Relaxed crystal structures

ScTaS4 (P2/m), relaxed in optB86b-vdW:
{"group": "P2/m", "cell": {"a": 6.187, "b": 3.518, "c": 5.738, "beta": 90.02}, "sites": [["Sc", "1a", 0, 0, 0], ["Ta", "1e", 0.5, 0.5, 0], ["S", "2m", 0.344, 0, 0.2526], ["S", "2n", 0.1828, 0.5, 0.7503]]}

Bi2Ta3S6 (P63/mcm), relaxed in optB86b-vdW:
{"group": "P6_3/mcm", "cell": {"a": 5.718, "c": 17.469}, "sites": [["Bi", "4d", "1/3", "2/3", 0], ["Ta", "6g", 0.3261, 0, 0.25], ["S", "4e", 0, 0, 0.1576], ["S", "8h", "1/3", "2/3", 0.1616]]}

BiTaMo2S6 (C2/m), relaxed in optB86b-vdW:
{"group": "C2/m", "cell": {"a": 5.595, "b": 9.673, "c": 14.971, "beta": 96.5}, "sites": [["Bi", "4g", 0, 0.3328, 0], ["Ta", "4i", 0.7771, 0, 0.2938], ["Mo", "8j", 0.7692, 0.3355, 0.292], ["S", "4i", 0.076, 0, 0.1855], ["S", "8j", 0.0714, 0.3314, 0.1898], ["S", "4i", 0.1431, 0, 0.3992], ["S", "8j", 0.1342, 0.3306, 0.3974]]}

Ta3H2S6 (Cmcm), relaxed in optB86b-vdW:
{"group": "Cmcm", "cell": {"a": 10.014, "b": 5.78, "c": 12.381}, "sites": [["Ta", "4c", 0, 0.006, 0.25], ["Ta", "8g", 0.3303, 0.9968, 0.25], ["S", "8f", 0, 0.3409, 0.1208], ["S", "16h", 0.3372, 0.3294, 0.1206], ["H", "8g", 0.3333, 0.6665, 0.25]]}

BiTa3H2S6 (C2/m), no spin, relaxed in optB86b-vdW:
{"group": "C2/m", "cell": {"a": 5.756, "b": 9.945, "c": 15.212, "beta": 97.58}, "sites": [["Bi", "4g", 0, 0.334, 0], ["Ta", "4i", 0.7632, 0, 0.2934], ["Ta", "8j", 0.7598, 0.336, 0.2931], ["H", "8j", 0.4267, 0.3328, 0.2923], ["S", "4i", 0.0612, 0, 0.1839], ["S", "8j", 0.0548, 0.3359, 0.1868], ["S", "4i", 0.136, 0, 0.4009], ["S", "8j", 0.1287, 0.3356, 0.3995]]}

Cu2Ta3S6 (Cmcm), relaxed in optB86b-vdW:
{"group": "Cmcm", "cell": {"a": 10.02, "b": 5.795, "c": 13.092}, "sites": [["Ta", "4c", 0, 0.3147, 0.25], ["Ta", "8g", 0.3303, 0.326, 0.25], ["S", "8f", 0, 0.6626, 0.1333], ["S", "16h", 0.3284, 0.6506, 0.1287], ["Cu", "8f", 0, 0.2969, 0.035]]}

Li2BiTa3S6 (C2/m), relaxed in optB86b-vdW:
{"group": "C2/m", "cell": {"a": 5.753, "b": 10.062, "c": 15.502, "beta": 96.08}, "sites": [["Bi", "4g", 0, 0.3338, 0], ["Ta", "4i", 0.4155, 0, 0.2843], ["Ta", "8j", 0.4216, 0.3361, 0.2826], ["S", "4i", 0.0581, 0, 0.1803], ["S", "8j", 0.0562, 0.3338, 0.1837], ["S", "4i", 0.1127, 0, 0.3893], ["S", "8j", 0.116, 0.3285, 0.3853], ["Li", "4h", 0, 0.1973, 0.5], ["Li", "4i", 0.7089, 0, 0.4717]]}

Li2Ta3S6 (C2/m), no spin, relaxed in optB86b-vdW:
{"group": "C2/m", "cell": {"a": 5.801, "b": 10.144, "c": 12.584, "beta": 88.72}, "sites": [["Ta", "4i", -0.0099, 0, 0.2365], ["Ta", "8j", -0.0098, 0.3337, 0.2343], ["S", "4i", 0.6637, 0, 0.1149], ["S", "8j", 0.6612, 0.3339, 0.1143], ["S", "4i", 0.6464, 0, 0.3636], ["S", "8j", 0.6517, 0.3289, 0.3606], ["Li", "4h", 0.5, 0.1962, 0.5], ["Li", "4i", 0.2205, 0, 0.4663]]}

TaMo2SbS6 (C2/m), relaxed in optB86b-vdW:
{"group": "C2/m", "cell": {"a": 5.578, "b": 9.645, "c": 14.826, "beta": 96.49}, "sites": [["Sb", "4g", 0, 0.3322, 0], ["Ta", "4i", 0.7768, 0, 0.2913], ["Mo", "8j", 0.7689, 0.3355, 0.2895], ["S", "4i", 0.0755, 0, 0.1817], ["S", "8j", 0.0709, 0.3314, 0.186], ["S", "4i", 0.1429, 0, 0.398], ["S", "8j", 0.134, 0.3305, 0.3962]]}

TaW2SbS6 (C2/m), no spin, relaxed in optB86b-vdW:
{"group": "C2/m", "cell": {"a": 5.571, "b": 9.637, "c": 14.871, "beta": 96.32}, "sites": [["Sb", "4g", 0, 0.3319, 0], ["Ta", "4i", 0.7777, 0, 0.2909], ["W", "8j", 0.7705, 0.3356, 0.2898], ["S", "4i", 0.0784, 0, 0.1816], ["S", "8j", 0.0729, 0.3312, 0.1858], ["S", "4i", 0.1436, 0, 0.398], ["S", "8j", 0.1345, 0.3304, 0.3962]]}

Ta3SbS4Cl2 (C2/m), relaxed in optB86b-vdW:
{"group": "C2/m", "cell": {"a": 5.637, "b": 9.767, "c": 15.111, "beta": 97.29}, "sites": [["Sb", "4g", 0, 0.3333, 0], ["Ta", "4i", 0.7725, 0, 0.2871], ["Ta", "8j", 0.7603, 0.3374, 0.2871], ["S", "4i", 0.0607, 0, 0.1785], ["S", "8j", 0.0626, 0.3333, 0.184], ["S", "4i", 0.1347, 0, 0.3959], ["Cl", "8j", 0.1356, 0.3334, 0.3986]]}

Ta2TcSbS6 (C2/m), no spin, relaxed in optB86b-vdW:
{"group": "C2/m", "cell": {"a": 5.603, "b": 9.742, "c": 14.868, "beta": 98.57}, "sites": [["Sb", "4g", 0, 0.3354, 0], ["Tc", "4i", 0.7555, 0, 0.2882], ["Ta", "8j", 0.7496, 0.3361, 0.2913], ["S", "4i", 0.0382, 0, 0.1814], ["S", "8j", 0.0477, 0.3362, 0.1859], ["S", "4i", 0.1196, 0, 0.3978], ["S", "8j", 0.1304, 0.3373, 0.3959]]}

Ta2TcSbS6 (C2/m), relaxed in optB86b-vdW:
{"group": "C2/m", "cell": {"a": 5.603, "b": 9.742, "c": 14.868, "beta": 98.58}, "sites": [["Sb", "4g", 0, 0.3355, 0], ["Tc", "4i", 0.7554, 0, 0.2882], ["Ta", "8j", 0.7495, 0.3361, 0.2913], ["S", "4i", 0.038, 0, 0.1814], ["S", "8j", 0.0475, 0.3362, 0.1859], ["S", "4i", 0.1195, 0, 0.3978], ["S", "8j", 0.1302, 0.3373, 0.3959]]}

Ta2ReSbS6 (C2/m), relaxed in optB86b-vdW:
{"group": "C2/m", "cell": {"a": 5.593, "b": 9.716, "c": 14.931, "beta": 98.83}, "sites": [["Sb", "4g", 0, 0.3361, 0], ["Re", "4i", 0.7527, 0, 0.2883], ["Ta", "8j", 0.7465, 0.3358, 0.2908], ["S", "4i", 0.0327, 0, 0.181], ["S", "8j", 0.0429, 0.3364, 0.1854], ["S", "4i", 0.118, 0, 0.3976], ["S", "8j", 0.1291, 0.3374, 0.3959]]}

Ta2TcSbS6 (Amm2), relaxed in optB86b-vdW:
{"group": "Amm2", "cell": {"a": 20.905, "b": 9.795, "c": 5.656}, "sites": [["Sb", "2a", 0, 0, 0], ["Sb", "4d", 0, 0.3333, 0], ["S", "4c", 0.1343, 0, 0.0048], ["S", "8f", 0.1343, 0.3357, 0.9978], ["Tc", "4c", 0.2063, 0, 0.3335], ["Ta", "8f", 0.209, 0.3333, 0.3335], ["S", "4c", 0.2825, 0, 0.008], ["S", "8f", 0.2825, 0.3372, 0.9962], ["S", "4c", 0.4258, 0, 0.3305], ["S", "8f", 0.4256, 0.3369, 0.3412], ["Tc", "2b", 0.5, 0, 0.0043], ["Ta", "4e", 0.5, 0.3333, 0.0045]]}
